Relaxed structures from a DFT study of Se on N's site in Si3N4 (P63/m)

They can include metastable forms and reference structures, such as a clean host or a free molecule. Learned potentials proposed many of the starting structures, and made any amorphous part.

A periodic cell (N95SeSi72, charge +2, net moment 1 μB), relaxed in HSE06:
168
Lattice="0 -13.173 0 11.4082 -6.5865 0 -3.8027 6.5865 11.6245" pbc="T T T"
Si 11.163 -17.034 0.727
N 8.611 -15.328 0.723
Si 5.375 -14.695 0.72
Si 10.012 -14.304 0.724
N 5.16 -12.979 0.715
N 1.323 -11.197 0.727
N 9.036 -10.978 0.722
Si 7.265 -10.603 0.718
N 7.5 -8.913 0.722
Si 9.183 -8.886 0.724
N 4.801 -8.768 0.727
N -0.012 -8.742 0.726
Si 1.594 -8.114 0.73
Si 6.212 -7.761 0.726
Se 9.603 -6.604 0.727
N 1.452 -6.397 0.733
N 5.188 -4.618 0.727
Si 3.601 -3.909 0.731
N 1.009 -2.189 0.727
N 3.789 -2.195 0.728
Si 2.406 -1.151 0.727
N 10.365 -17.444 2.236
Si 7.805 -15.813 2.177
N 6.218 -15.132 2.17
N 2.372 -13.374 2.181
N 9.956 -13.345 2.165
Si 5.123 -12.054 2.178
Si 2.174 -11.647 2.18
Si 9.848 -11.622 2.207
N 6.569 -11.093 2.192
N 3.773 -10.982 2.173
Si 3.997 -9.268 2.181
N 2.415 -8.57 2.187
N 6.232 -6.801 2.169
Si 1.425 -5.458 2.18
Si 6.009 -5.077 2.18
N 0.045 -4.432 2.174
N 2.8 -4.411 2.18
N 7.59 -4.367 2.198
Si 0.265 -2.729 2.206
N 10.019 -8.794 2.255
Si 8.995 -5.304 2.382
N 8.616 -15.327 3.63
Si 5.386 -14.703 3.629
Si 10.013 -14.299 3.632
N 5.169 -12.986 3.629
N 1.362 -11.188 3.645
N 8.977 -11.21 3.638
Si 7.387 -10.52 3.625
N 4.821 -8.768 3.624
N 7.599 -8.799 3.612
Si 1.601 -8.095 3.642
Si 9.196 -8.14 3.648
Si 6.226 -7.749 3.629
N 1.437 -6.378 3.637
N 5.181 -4.625 3.631
Si 3.597 -3.915 3.636
N 1.028 -2.175 3.646
N 3.798 -2.2 3.631
Si 2.427 -1.148 3.638
Si -0.199 -10.437 3.676
N 0.001 -8.73 3.658
N 9.045 -6.39 3.712
Si 5.174 -12.021 5.062
Si 2.207 -11.649 5.091
N 3.8 -10.976 5.081
N 6.58 -11.003 5.071
Si 4.016 -9.261 5.084
N 2.432 -8.56 5.089
N -1.413 -6.78 5.09
N 6.203 -6.794 5.077
Si 1.385 -5.427 5.083
Si -1.59 -5.059 5.094
Si 6.022 -5.068 5.082
N 0.002 -4.389 5.08
N 2.786 -4.408 5.085
N 7.62 -4.395 5.091
Si 0.212 -2.674 5.097
Si 7.82 -2.672 5.084
N -1.375 -1.976 5.104
N 6.229 -1.984 5.073
N 2.389 -0.201 5.09
N -1.016 2.201 5.113
Si 9.007 -5.431 5.154
N 8.625 -15.343 6.534
N 5.217 -12.976 6.499
N 1.38 -11.199 6.549
N 8.979 -11.193 6.537
Si 7.395 -10.489 6.516
N 4.825 -8.761 6.533
N 7.608 -8.775 6.523
Si 1.595 -8.104 6.537
Si -1.381 -7.735 6.54
Si 6.226 -7.738 6.533
N 1.407 -6.381 6.529
N 5.182 -4.61 6.528
Si 3.592 -3.912 6.534
N 1.022 -2.176 6.547
N 3.802 -2.196 6.539
Si 5.395 -1.528 6.522
Si 2.422 -1.154 6.542
Si -0.203 -10.487 6.562
N 0.003 -8.773 6.551
Si 9.203 -8.108 6.553
N 9.026 -6.383 6.583
Si 5.201 -12.019 7.925
N 3.816 -10.981 7.987
N 6.585 -10.972 7.966
Si 4.017 -9.258 7.984
N 2.429 -8.562 7.988
N -1.415 -6.785 7.991
N 6.193 -6.781 7.98
Si 1.37 -5.436 7.979
Si -1.598 -5.06 7.99
Si 6.016 -5.06 7.976
N -0.004 -4.39 7.988
N 2.78 -4.422 7.983
N 7.609 -4.388 8.001
Si 0.214 -2.676 7.996
Si 7.818 -2.672 7.983
N -1.371 -1.978 8
N 6.229 -1.979 7.971
N 2.401 -0.21 7.998
Si -2.413 1.163 8.02
Si 2.219 1.516 7.995
N -1.015 2.185 8.007
Si 7.405 -10.437 9.402
N 4.813 -8.741 9.439
N 7.606 -8.73 9.418
Si 1.584 -8.112 9.433
Si -1.376 -7.733 9.442
Si 6.21 -7.712 9.44
N 1.366 -6.396 9.421
N -2.443 -4.602 9.436
N 5.173 -4.626 9.429
Si 3.583 -3.936 9.433
Si 5.392 -1.556 9.427
Si -2.201 -1.51 9.444
Si 2.423 -1.164 9.447
N 5.241 0.195 9.368
N 1.379 1.962 9.448
N -2.774 4.413 9.433
N -0.002 -8.784 9.451
N 1.019 -2.182 9.455
N 3.795 -2.215 9.456
N -2.364 0.208 9.458
Si -0.203 2.675 9.453
Si 5.192 -11.891 10.696
N 6.561 -10.857 10.842
N 6.215 -2.208 10.819
N 3.787 -10.953 10.878
Si 4.002 -9.226 10.892
N 2.416 -8.544 10.894
N -1.43 -6.787 10.899
N 6.153 -6.758 10.906
Si 1.321 -5.467 10.875
Si -1.629 -5.06 10.899
Si 6.045 -5.034 10.863
N 2.766 -4.506 10.867
N -0.03 -4.396 10.896
N 7.651 -4.432 10.905
Si 0.195 -2.682 10.897
N -1.388 -1.985 10.899
N 2.43 -0.215 10.907
Si -2.377 1.129 10.912
Si 2.207 1.509 10.898
N -1.002 2.176 10.907
Si -3.538 3.859 10.872

A periodic cell (N95SeSi72, charge +1), relaxed in HSE06:
168
Lattice="0 -13.173 0 11.4082 -6.5865 0 -3.8027 6.5865 11.6245" pbc="T T T"
N 8.663 -15.376 0.727
Si 5.795 -14.48 0.726
Si 10.041 -14.323 0.727
N 5.323 -12.857 0.726
N 1.38 -11.155 0.727
N 8.959 -11.219 0.725
Si -0.222 -10.489 0.727
Si 7.39 -10.488 0.725
N 0 -8.782 0.727
N 7.606 -8.782 0.725
N 4.819 -8.736 0.725
Si 1.589 -8.121 0.727
Si 9.19 -8.117 0.725
Si 6.237 -7.742 0.725
N 1.366 -6.401 0.727
N 9.039 -6.392 0.725
N 5.217 -4.768 0.726
Si 3.577 -4.366 0.726
Se 3.803 -2.196 0.726
N 0.867 -2.134 0.726
Si 2.037 -0.915 0.726
N 10.399 -17.59 2.184
Si 7.899 -15.878 2.205
N 6.374 -15.057 2.217
N 9.99 -13.383 2.184
N 2.247 -13.298 2.217
Si 5.195 -11.959 2.203
Si 9.789 -11.663 2.181
Si 2.196 -11.566 2.205
N 3.803 -10.951 2.179
N 6.591 -10.956 2.195
Si 4.019 -9.232 2.181
N 9.995 -8.575 2.195
N 2.429 -8.546 2.184
N 6.231 -6.816 2.195
Si 1.313 -5.489 2.205
Si 9.009 -5.451 2.181
Si 6.059 -5.106 2.203
N 2.787 -4.579 2.217
N -0.023 -4.404 2.179
N 7.629 -4.404 2.179
Si 0.154 -2.694 2.203
Si 5.408 -14.679 3.632
Si 10.044 -14.322 3.647
N 5.19 -12.956 3.622
N 8.973 -11.209 3.637
Si -0.224 -10.487 3.647
Si 7.399 -10.49 3.65
N 0 -8.782 3.633
N 4.82 -8.753 3.637
Si 1.588 -8.124 3.647
Si 9.187 -8.107 3.65
Si 6.23 -7.75 3.65
N 9.024 -6.384 3.637
N 5.199 -4.604 3.622
Si 3.597 -3.931 3.632
N 1.02 -2.2 3.622
N 3.803 -2.196 3.629
Si 2.403 -1.15 3.632
N 8.68 -15.386 3.659
N 1.379 -11.136 3.659
N 7.606 -8.782 3.665
N 1.349 -6.411 3.659
Si 5.178 -12.016 5.09
Si 2.207 -11.639 5.094
N 3.802 -10.975 5.087
N 6.582 -11.001 5.089
Si 4.015 -9.26 5.088
N 2.432 -8.555 5.095
N -1.413 -6.79 5.095
N 6.196 -6.786 5.089
Si 1.371 -5.442 5.094
Si 8.987 -5.434 5.088
Si -1.594 -5.067 5.088
Si 6.019 -5.063 5.09
N -0.001 -4.393 5.087
N 2.785 -4.427 5.077
N 7.608 -4.391 5.087
Si 0.212 -2.681 5.09
Si 7.83 -2.678 5.094
N -1.369 -1.973 5.089
N 6.244 -1.962 5.077
N 2.38 -0.198 5.078
N -1.019 2.171 5.095
N 8.631 -15.352 6.547
N 5.206 -12.973 6.534
N 1.374 -11.195 6.547
N 8.978 -11.198 6.534
Si -0.214 -10.499 6.546
Si 7.392 -10.498 6.539
N 0 -8.782 6.547
N 4.827 -8.763 6.534
N 7.606 -8.782 6.545
Si 1.594 -8.109 6.546
Si 9.198 -8.109 6.539
Si -1.379 -7.739 6.546
Si 6.227 -7.739 6.539
N 1.403 -6.386 6.547
N 9.011 -6.385 6.534
N 5.176 -4.608 6.534
Si 3.588 -3.912 6.53
N 1.027 -2.179 6.534
N 3.803 -2.196 6.522
Si 5.397 -1.524 6.53
Si 2.424 -1.151 6.53
Si 5.184 -12.022 7.985
N 3.806 -10.979 7.989
N 6.586 -11.005 7.986
Si 4.027 -9.265 7.984
N 2.44 -8.549 7.999
N -1.421 -6.785 8
N 6.19 -6.787 7.986
Si 1.376 -5.429 7.988
Si -1.595 -5.054 7.984
Si 6.011 -5.065 7.985
N 0 -4.388 7.989
N 2.78 -4.414 7.982
N 7.603 -4.393 7.989
Si 0.214 -2.673 7.985
Si 7.817 -2.681 7.989
N -1.367 -1.967 7.986
N 6.235 -1.972 7.983
N 2.393 -0.201 7.983
Si -2.432 1.145 7.984
Si 2.216 1.523 7.988
N -1.018 2.161 7.999
Si 7.382 -10.487 9.432
N 0 -8.782 9.447
N 4.877 -8.8 9.419
N 7.606 -8.782 9.447
Si 1.605 -8.092 9.445
Si -1.4 -7.737 9.445
Si 6.241 -7.736 9.432
N 5.17 -4.621 9.437
N -2.423 -4.55 9.419
Si 3.596 -3.903 9.423
N 1.018 -2.167 9.437
N 3.803 -2.196 9.407
Si -2.214 -1.537 9.432
Si 5.384 -1.521 9.423
Si 2.428 -1.163 9.423
N -2.454 0.176 9.419
N 5.22 0.201 9.437
Si -0.205 2.656 9.445
N 1.389 -6.369 9.455
N 1.395 1.982 9.455
N -2.784 4.387 9.455
Si 5.206 -12.038 10.893
N 3.826 -10.991 10.898
N 6.596 -11.004 10.895
Si 4.097 -9.292 10.873
N 2.571 -8.471 10.86
N 6.186 -6.797 10.895
N -1.555 -6.711 10.86
Si 1.393 -5.373 10.874
Si 5.986 -5.076 10.893
Si -1.607 -4.98 10.873
N 0 -4.364 10.898
N 2.788 -4.369 10.879
N 7.582 -4.404 10.898
Si 7.759 -2.694 10.874
Si 0.216 -2.646 10.893
N -1.373 -1.959 10.895
N 6.192 -1.988 10.879
N 2.429 -0.23 10.879
Si -2.489 1.098 10.873
Si 2.256 1.48 10.874
N -1.016 2.008 10.86

A periodic cell (N95SeSi72, charge +1), relaxed in HSE06:
168
Lattice="0 -13.173 0 11.4082 -6.5865 0 -3.8027 6.5865 11.6245" pbc="T T T"
N 8.67 -15.371 0.726
Si 5.802 -14.474 0.726
Si 10.048 -14.318 0.726
N 5.33 -12.852 0.726
N 8.966 -11.213 0.725
N 1.387 -11.15 0.726
Si -0.215 -10.483 0.726
Si 7.397 -10.482 0.724
N 0.007 -8.777 0.726
N 7.613 -8.777 0.724
N 4.826 -8.73 0.725
Si 1.596 -8.116 0.726
Si 9.198 -8.111 0.724
Si 6.244 -7.737 0.724
N 1.373 -6.396 0.726
N 9.046 -6.386 0.725
N 5.225 -4.763 0.726
Si 3.584 -4.36 0.726
Se 3.809 -2.19 0.725
N 0.874 -2.128 0.726
Si 2.044 -0.91 0.726
N 10.406 -17.585 2.183
Si 7.906 -15.872 2.204
N 6.381 -15.052 2.216
N 9.997 -13.378 2.183
N 2.254 -13.292 2.216
Si 5.202 -11.954 2.203
Si 9.796 -11.658 2.181
Si 2.203 -11.561 2.204
N 6.598 -10.95 2.194
N 3.81 -10.945 2.178
Si 4.026 -9.227 2.181
N 10.002 -8.569 2.195
N 2.436 -8.541 2.183
N 6.238 -6.811 2.195
Si 1.321 -5.483 2.204
Si 9.016 -5.445 2.181
Si 6.066 -5.1 2.203
N 2.795 -4.574 2.216
N -0.016 -4.399 2.178
N 7.636 -4.399 2.179
Si 0.161 -2.689 2.203
Si 5.415 -14.674 3.632
Si 10.051 -14.317 3.647
N 5.197 -12.951 3.622
N 8.981 -11.204 3.636
Si -0.217 -10.481 3.646
Si 7.406 -10.484 3.649
N 0.007 -8.777 3.633
N 4.827 -8.747 3.637
Si 1.595 -8.119 3.647
Si 9.194 -8.102 3.649
Si 6.237 -7.744 3.649
N 9.03 -6.379 3.636
N 5.206 -4.598 3.622
Si 3.604 -3.925 3.632
N 1.027 -2.194 3.622
N 3.81 -2.19 3.629
Si 2.41 -1.145 3.632
N 8.687 -15.38 3.658
N 1.386 -11.131 3.658
N 7.613 -8.777 3.665
N 1.356 -6.406 3.658
Si 5.185 -12.011 5.089
Si 2.214 -11.634 5.094
N 3.809 -10.97 5.087
N 6.589 -10.996 5.088
Si 4.022 -9.254 5.088
N 2.439 -8.549 5.095
N -1.406 -6.784 5.095
N 6.203 -6.781 5.088
Si 1.378 -5.437 5.094
Si 8.994 -5.428 5.088
Si -1.587 -5.061 5.088
Si 6.026 -5.057 5.089
N 0.006 -4.388 5.087
N 2.792 -4.422 5.077
N 7.615 -4.386 5.087
Si 0.219 -2.675 5.089
Si 7.837 -2.673 5.094
N -1.362 -1.967 5.088
N 6.251 -1.956 5.077
N 2.387 -0.193 5.077
N -1.012 2.176 5.095
N 8.638 -15.347 6.547
N 5.213 -12.967 6.534
N 1.381 -11.19 6.547
N 8.985 -11.193 6.533
Si -0.207 -10.493 6.545
Si 7.399 -10.492 6.538
N 0.007 -8.777 6.547
N 4.834 -8.757 6.533
N 7.613 -8.777 6.545
Si 1.601 -8.104 6.545
Si 9.205 -8.104 6.538
Si -1.372 -7.733 6.545
Si 6.234 -7.734 6.538
N 1.41 -6.38 6.547
N 9.018 -6.38 6.533
N 5.183 -4.603 6.534
Si 3.595 -3.907 6.53
N 1.034 -2.173 6.534
N 3.81 -2.19 6.522
Si 5.404 -1.518 6.53
Si 2.431 -1.146 6.53
Si 5.191 -12.016 7.985
N 3.813 -10.973 7.989
N 6.593 -11 7.985
Si 4.034 -9.26 7.984
N 2.447 -8.544 7.999
N -1.414 -6.78 7.999
N 6.197 -6.782 7.986
Si 1.383 -5.424 7.988
Si 6.018 -5.06 7.985
Si -1.588 -5.048 7.983
N 0.007 -4.383 7.989
N 2.787 -4.408 7.982
N 7.61 -4.387 7.989
Si 0.221 -2.668 7.985
Si 7.824 -2.675 7.988
N -1.36 -1.962 7.985
N 6.242 -1.967 7.982
N 2.401 -0.196 7.982
Si -2.425 1.151 7.983
Si 2.223 1.529 7.988
N -1.011 2.167 7.999
Si 7.388 -10.482 9.432
N 0.007 -8.777 9.446
N 4.884 -8.794 9.419
N 7.613 -8.777 9.446
Si 1.612 -8.087 9.444
Si -1.393 -7.731 9.444
Si 6.248 -7.73 9.432
N 5.178 -4.616 9.437
N -2.416 -4.544 9.419
Si 3.603 -3.897 9.423
N 1.025 -2.162 9.437
N 3.81 -2.19 9.407
Si -2.207 -1.532 9.432
Si 5.391 -1.516 9.423
Si 2.435 -1.158 9.423
N -2.447 0.181 9.419
N 5.226 0.207 9.437
Si -0.198 2.661 9.444
N 1.396 -6.364 9.455
N 1.403 1.987 9.455
N -2.777 4.393 9.455
Si 5.213 -12.032 10.893
N 3.833 -10.986 10.897
N 6.603 -10.999 10.894
Si 4.103 -9.286 10.873
N 2.578 -8.466 10.86
N 6.193 -6.791 10.895
N -1.548 -6.706 10.86
Si 1.4 -5.367 10.873
Si 5.993 -5.071 10.893
Si -1.6 -4.974 10.873
N 0.007 -4.359 10.897
N 2.795 -4.363 10.878
N 7.589 -4.399 10.897
Si 7.766 -2.689 10.873
Si 0.223 -2.64 10.893
N -1.366 -1.954 10.894
N 6.199 -1.983 10.878
N 2.435 -0.225 10.878
Si -2.482 1.103 10.873
Si 2.263 1.486 10.873
N -1.008 2.013 10.86

A periodic cell (N95SeSi72, net moment 1 μB), relaxed in HSE06:
168
Lattice="0 -13.173 0 11.4082 -6.5865 0 -3.8027 6.5865 11.6245" pbc="T T T"
Si 11.164 -17.046 0.728
N 8.618 -15.338 0.722
Si 5.394 -14.693 0.714
Si 10.02 -14.315 0.725
N 5.176 -12.975 0.711
N 1.327 -11.202 0.727
N 9.013 -11.074 0.723
Si 7.289 -10.593 0.716
Si 9.36 -8.998 0.725
N 7.606 -8.925 0.721
N -0.003 -8.753 0.729
N 4.85 -8.775 0.727
Si 1.597 -8.11 0.736
Si 6.3 -7.792 0.724
Se 9.621 -6.632 0.728
N 1.446 -6.394 0.737
N 5.194 -4.627 0.726
Si 3.607 -3.909 0.732
N 1.044 -2.155 0.728
N 3.814 -2.196 0.726
Si 2.436 -1.144 0.727
Si 0.184 -2.711 2.145
N 10.365 -17.444 2.241
Si 7.814 -15.823 2.18
N 6.232 -15.13 2.165
N 2.397 -13.366 2.182
N 9.966 -13.367 2.172
Si 5.13 -12.044 2.171
Si 2.181 -11.646 2.18
Si 9.845 -11.644 2.208
N 6.563 -11.07 2.189
N 3.778 -10.974 2.168
Si 4.015 -9.261 2.173
N 2.429 -8.563 2.185
N 6.255 -6.811 2.166
Si 1.414 -5.446 2.181
Si 6.017 -5.088 2.178
N 0.033 -4.438 2.185
N 2.805 -4.419 2.177
N 7.597 -4.376 2.197
N 9.974 -8.767 2.378
Si 9.004 -5.324 2.376
N 8.621 -15.334 3.635
Si 5.382 -14.698 3.613
Si 10.02 -14.308 3.639
N 5.175 -12.979 3.619
N 1.36 -11.191 3.642
N 8.961 -11.235 3.639
Si 7.386 -10.515 3.625
N 4.813 -8.756 3.626
Si 1.608 -8.092 3.641
Si 6.22 -7.746 3.635
N 1.439 -6.377 3.637
N 5.18 -4.631 3.625
Si 3.594 -3.914 3.63
N 1.011 -2.182 3.621
N 3.796 -2.199 3.621
Si 2.404 -1.163 3.626
Si -0.199 -10.439 3.678
N 7.578 -8.797 3.656
N 0.011 -8.734 3.662
Si 9.167 -8.12 3.714
N 9.025 -6.372 3.737
Si 5.17 -12.015 5.052
Si 2.203 -11.653 5.087
N 3.794 -10.973 5.071
N 6.575 -10.999 5.073
Si 4.012 -9.259 5.081
N 2.431 -8.556 5.091
N -1.412 -6.785 5.095
N 6.195 -6.787 5.081
Si 1.377 -5.422 5.08
Si -1.596 -5.063 5.092
Si 6.016 -5.063 5.084
N -0.007 -4.386 5.081
N 2.783 -4.409 5.08
N 7.608 -4.382 5.104
Si 0.202 -2.666 5.077
Si 7.816 -2.664 5.091
N 6.227 -1.973 5.052
N 2.378 -0.204 5.081
N -1.02 2.206 5.119
Si 8.994 -5.415 5.169
N -1.382 -1.963 5.153
N 8.621 -15.342 6.543
N 5.204 -12.965 6.488
N 1.374 -11.197 6.545
N 8.972 -11.2 6.538
Si 7.394 -10.485 6.515
N 4.822 -8.756 6.53
N 7.606 -8.771 6.54
Si 1.59 -8.1 6.537
Si -1.385 -7.737 6.547
Si 6.225 -7.735 6.535
N 1.401 -6.378 6.526
N 5.172 -4.61 6.529
Si 3.585 -3.907 6.53
N 1.017 -2.18 6.541
N 3.795 -2.191 6.518
Si 5.387 -1.519 6.491
Si 2.412 -1.155 6.532
Si -0.207 -10.484 6.567
N 0.001 -8.772 6.555
Si 9.198 -8.097 6.585
N 9.014 -6.371 6.599
Si 5.19 -12.004 7.914
N 6.219 -1.966 7.923
N 3.805 -10.97 7.973
N 6.581 -10.967 7.964
Si 4.012 -9.252 7.981
N 2.427 -8.553 7.987
N -1.42 -6.79 7.999
N 6.193 -6.781 7.982
Si 1.367 -5.434 7.977
Si -1.601 -5.067 7.991
Si 6.009 -5.058 7.98
N -0.009 -4.391 7.989
N 2.774 -4.421 7.977
N 7.599 -4.38 8.007
Si 0.211 -2.678 7.992
Si 7.806 -2.659 8.004
N -1.37 -1.973 8.02
N 2.389 -0.205 7.988
Si -2.424 1.174 8.034
Si 2.214 1.519 7.991
N -1.017 2.186 8.013
N 5.221 0.213 9.345
Si 7.406 -10.438 9.402
N 4.818 -8.746 9.434
N 7.615 -8.732 9.424
Si 1.581 -8.109 9.433
Si 6.217 -7.719 9.437
N 1.375 -6.392 9.421
N -2.444 -4.605 9.437
N 5.157 -4.647 9.431
Si 3.579 -3.932 9.429
N 3.773 -2.213 9.408
Si 5.361 -1.535 9.362
Si 2.416 -1.162 9.436
N -0.003 -8.784 9.454
Si -1.397 -7.748 9.452
N 1.012 -2.175 9.451
Si -2.194 -1.505 9.462
N -2.363 0.211 9.467
N 1.38 1.956 9.451
Si -0.205 2.676 9.46
N -2.793 4.409 9.46
Si 5.202 -11.911 10.705
N 6.17 -2.181 10.698
N 6.561 -10.857 10.839
N 3.795 -10.963 10.88
Si 4.011 -9.237 10.889
N 2.429 -8.542 10.886
N -1.404 -6.779 10.897
N 6.163 -6.778 10.903
Si 1.327 -5.459 10.873
Si -1.622 -5.06 10.897
Si 6.042 -5.055 10.864
N 2.76 -4.484 10.867
N -0.025 -4.388 10.898
N 7.638 -4.437 10.898
Si 0.213 -2.676 10.904
Si 7.789 -2.709 10.936
N -1.373 -1.977 10.913
N 2.452 -0.226 10.906
Si -2.389 1.142 10.919
Si 2.215 1.497 10.899
N -0.997 2.17 10.912

A periodic cell (N95SeSi72, charge -1), relaxed in HSE06:
168
Lattice="0 -13.173 0 11.4082 -6.5865 0 -3.8027 6.5865 11.6245" pbc="T T T"
Si 11.167 -17.069 0.726
N 8.733 -15.517 0.726
Si 10.003 -14.336 0.727
Si 6.773 -13.8 0.725
N 5.216 -12.829 0.724
N 1.359 -11.154 0.726
N 9.003 -11.148 0.724
Si 7.385 -10.52 0.723
N -0.006 -8.775 0.727
N 7.603 -8.798 0.724
N 4.808 -8.737 0.727
Si 1.576 -8.104 0.731
Si 9.189 -8.131 0.72
Si 6.235 -7.756 0.725
N 1.367 -6.387 0.729
N 9.027 -6.401 0.723
N 5.174 -4.806 0.727
Si 3.572 -4.172 0.728
N 0.905 -2.156 0.724
Se 4.093 -2.094 0.726
Si 2.207 -1.04 0.725
N 10.395 -17.607 2.188
Si 7.882 -15.895 2.209
N 6.466 -14.96 2.201
N 9.992 -13.391 2.185
N 2.255 -13.321 2.205
Si 5.147 -11.95 2.174
Si 9.791 -11.666 2.174
Si 2.174 -11.598 2.193
N 3.762 -10.931 2.192
N 6.564 -10.939 2.198
Si 4.002 -9.227 2.183
N 10.009 -8.566 2.194
N 2.423 -8.522 2.187
N 6.23 -6.829 2.196
Si 1.334 -5.467 2.202
Si 8.994 -5.455 2.179
Si 6.028 -5.114 2.188
N 2.774 -4.523 2.213
N -0.022 -4.405 2.191
N 7.606 -4.426 2.19
Si 0.175 -2.692 2.193
Si 5.448 -14.657 3.546
Si 10.044 -14.337 3.642
N 5.168 -12.935 3.609
N 8.969 -11.212 3.633
Si -0.23 -10.491 3.646
Si 7.391 -10.495 3.64
N 0.01 -8.786 3.636
N 4.812 -8.749 3.64
Si 9.192 -8.11 3.645
Si 6.23 -7.754 3.648
N 9.02 -6.388 3.641
N 5.183 -4.619 3.623
Si 3.595 -3.905 3.624
N 1.028 -2.198 3.627
N 3.824 -2.184 3.647
Si 2.425 -1.15 3.623
N 8.723 -15.442 3.667
N 1.367 -11.155 3.658
N 7.609 -8.786 3.668
Si 1.59 -8.113 3.653
N 1.362 -6.4 3.66
Si 5.17 -12.018 5.073
Si 2.203 -11.643 5.091
N 3.795 -10.971 5.092
N 6.578 -11 5.086
Si 4.009 -9.258 5.091
N 2.43 -8.547 5.106
N -1.416 -6.794 5.09
N 6.197 -6.79 5.091
Si 1.375 -5.436 5.097
Si 8.983 -5.433 5.09
Si -1.595 -5.07 5.082
Si 6.012 -5.064 5.084
N -0.003 -4.393 5.089
N 2.783 -4.416 5.079
N 7.602 -4.394 5.094
Si 0.218 -2.68 5.085
Si 7.828 -2.676 5.084
N -1.367 -1.972 5.091
N 6.252 -1.945 5.052
N 2.379 -0.198 5.08
N -1.018 2.163 5.101
N 8.632 -15.356 6.544
N 5.201 -12.971 6.524
N 1.372 -11.198 6.549
N 8.977 -11.2 6.529
Si -0.215 -10.497 6.549
Si 7.39 -10.502 6.533
N 0.002 -8.781 6.542
N 4.825 -8.765 6.535
N 7.605 -8.784 6.545
Si 9.197 -8.109 6.539
Si -1.38 -7.741 6.544
Si 6.223 -7.743 6.541
N 9.01 -6.384 6.538
N 5.173 -4.615 6.535
Si 3.586 -3.909 6.531
N 1.026 -2.176 6.535
N 3.807 -2.195 6.526
Si 5.403 -1.522 6.503
Si 2.429 -1.151 6.528
Si 1.597 -8.105 6.571
N 1.401 -6.38 6.551
Si 5.177 -12.023 7.977
N 3.799 -10.98 7.982
N 6.586 -11.014 7.978
Si 4.022 -9.263 7.993
N 2.447 -8.531 8.023
N -1.423 -6.786 7.994
N 6.189 -6.792 7.99
Si 1.37 -5.43 8.001
Si -1.598 -5.058 7.985
Si 6.008 -5.068 7.989
N -0.006 -4.384 7.982
N 2.776 -4.41 7.981
N 7.6 -4.393 7.987
Si 0.212 -2.672 7.986
Si 7.819 -2.678 7.988
N -1.368 -1.963 7.987
N 6.236 -1.97 7.968
N 2.394 -0.204 7.983
Si -2.428 1.153 7.989
Si 2.21 1.523 7.996
N -1.02 2.171 8.002
Si 7.376 -10.493 9.431
N 4.92 -8.855 9.409
N 0.02 -8.77 9.428
N 7.615 -8.786 9.443
Si 6.24 -7.75 9.437
N -2.435 -4.569 9.418
N 5.166 -4.625 9.439
Si 3.588 -3.907 9.43
N 1.012 -2.162 9.437
N 3.806 -2.199 9.404
Si -2.213 -1.527 9.437
Si 5.39 -1.524 9.416
Si 2.43 -1.167 9.426
N -2.441 0.186 9.424
N 5.216 0.198 9.428
N -2.777 4.389 9.447
Si 1.645 -8.07 9.528
Si -1.379 -7.737 9.45
N 1.367 -6.348 9.464
N 1.381 1.968 9.456
Si -0.207 2.681 9.456
Si 5.191 -12.043 10.89
N 3.803 -11.013 10.885
N 6.593 -11.022 10.888
Si 4.078 -9.309 10.867
N 2.662 -8.374 10.874
N 6.189 -6.804 10.893
N -1.548 -6.735 10.869
Si 1.345 -5.363 10.899
Si 5.988 -5.079 10.899
Si -1.629 -5.012 10.883
N 2.762 -4.352 10.873
N 7.583 -4.405 10.886
N -0.04 -4.344 10.882
Si 7.779 -2.691 10.88
Si 0.2 -2.641 10.895
N 6.205 -1.98 10.872
N -1.378 -1.936 10.9
N 2.427 -0.242 10.88
Si -2.469 1.12 10.881
Si 2.225 1.472 10.89
N -1.029 2.064 10.867
